Relaxed structures: Ir(111) on MgCO3(10−14) (calcite structure)

The metal film is strained to fit the substrate, and the learned potential PET-MAD placed it. DFT then relaxed the substrate's upper half and the film's two nearest planes, with the rest of the film rigid.

The substrate's slab alone (16 C, 16 Mg and 48 O atoms), relaxed in r2SCAN+rVV10:
80
Lattice="-6.1464 -3.9045 0 4.9606 -7.8089 0 0 0 29.8041" pbc="T T F"
O -0.12 -7.448 5.5
O 3.719 -6.702 5.5
O -2.6 -3.544 5.5
O 1.239 -2.798 5.5
O 1.641 -8.671 6.12
O -2.785 -8.493 6.12
O -0.839 -4.767 6.12
O -5.265 -4.589 6.12
C -2.095 -9.597 6.169
C 0.936 -7.577 6.169
C -4.575 -5.692 6.169
C -1.545 -3.673 6.169
Mg 3.736 -8.545 6.333
Mg -1.781 -6.651 6.334
Mg 1.256 -4.64 6.333
Mg -4.261 -2.746 6.334
O -1.046 -9.633 6.952
O 1.349 -6.612 6.953
O -3.526 -5.728 6.952
O -1.131 -2.708 6.953
O 3.659 -7.862 8.246
O -1.194 -7.012 8.247
O 1.179 -3.957 8.246
O -3.675 -3.108 8.247
Mg -1.143 -8.962 8.938
Mg 1.916 -6.986 8.938
Mg -3.623 -5.058 8.938
Mg -0.565 -3.082 8.938
O 0.951 -8.84 8.958
C 4.709 -7.964 8.981
C -0.841 -6.018 8.982
O 2.916 -5.144 8.958
O -1.53 -4.935 8.958
C 2.228 -4.06 8.981
C -3.321 -2.114 8.982
O 0.436 -1.239 8.958
O -1.084 -10.888 9.723
O -3.564 -6.983 9.723
O 0.198 -6.115 9.723
O -2.282 -2.211 9.723
O -1.223 -8.248 10.908
O 2.527 -7.363 10.908
O -3.704 -4.344 10.908
O 0.047 -3.459 10.908
O 0.5 -9.422 11.691
Mg 2.592 -9.293 11.707
C -0.19 -8.34 11.659
Mg -2.943 -7.37 11.707
C 2.883 -6.389 11.659
O -1.98 -5.517 11.691
Mg 0.112 -5.389 11.707
O 2.198 -5.304 11.691
C -2.671 -4.436 11.659
Mg -5.423 -3.465 11.707
C 0.403 -2.484 11.659
O -0.283 -1.4 11.691
O 0.156 -7.345 12.395
O 3.931 -6.499 12.395
O -2.325 -3.441 12.395
O 1.451 -2.595 12.395
O 2.491 -8.627 13.69
O -2.383 -7.744 13.69
O 0.011 -4.723 13.69
O -4.863 -3.84 13.69
Mg -2.292 -9.718 14.308
Mg 0.743 -7.706 14.308
Mg -4.772 -5.814 14.308
Mg -1.738 -3.801 14.308
O -0.198 -9.591 14.523
C 3.539 -8.664 14.474
C -1.972 -6.78 14.474
O 1.748 -5.864 14.523
O -2.678 -5.687 14.523
C 1.059 -4.76 14.474
C -4.452 -2.875 14.474
O -0.732 -1.959 14.523
O 3.871 -7.655 15.144
O -0.917 -6.908 15.144
O 1.391 -3.751 15.144
O -3.397 -3.004 15.144

The strained film alone (44 Ir atoms), relaxed in r2SCAN+rVV10:
44
Lattice="-6.1464 -3.9045 0 4.9606 -7.8089 0 0 0 29.8041" pbc="T T F"
Ir -1.097 -11.46 17.492
Ir -0.323 -8.975 17.492
Ir 2.363 -8.265 17.492
Ir -2.235 -7.2 17.492
Ir 0.451 -6.49 17.492
Ir 3.137 -5.78 17.492
Ir -4.146 -5.426 17.492
Ir -1.46 -4.716 17.492
Ir 1.226 -4.006 17.492
Ir -3.372 -2.941 17.492
Ir -0.686 -2.231 17.492
Ir -1.489 -9.994 19.693
Ir 1.198 -9.284 19.693
Ir -3.4 -8.22 19.693
Ir -0.714 -7.51 19.693
Ir 1.972 -6.8 19.693
Ir -2.626 -5.735 19.693
Ir 0.06 -5.025 19.693
Ir -4.537 -3.96 19.693
Ir -1.851 -3.25 19.693
Ir 0.835 -2.54 19.693
Ir -1.077 -0.766 19.693
Ir 0.031 -10.31 21.885
Ir -1.881 -8.535 21.885
Ir 0.805 -7.825 21.885
Ir 3.491 -7.115 21.885
Ir -3.792 -6.76 21.885
Ir -1.106 -6.05 21.885
Ir 1.58 -5.34 21.885
Ir -3.018 -4.276 21.885
Ir -0.332 -3.566 21.885
Ir -2.244 -1.791 21.885
Ir 0.443 -1.081 21.885
Ir -1.122 -11.375 24.099
Ir -0.348 -8.89 24.099
Ir 2.338 -8.18 24.099
Ir -2.26 -7.115 24.099
Ir 0.426 -6.405 24.099
Ir 3.112 -5.696 24.099
Ir -4.171 -5.341 24.099
Ir -1.485 -4.631 24.099
Ir 1.201 -3.921 24.099
Ir -3.397 -2.856 24.099
Ir -0.711 -2.146 24.099
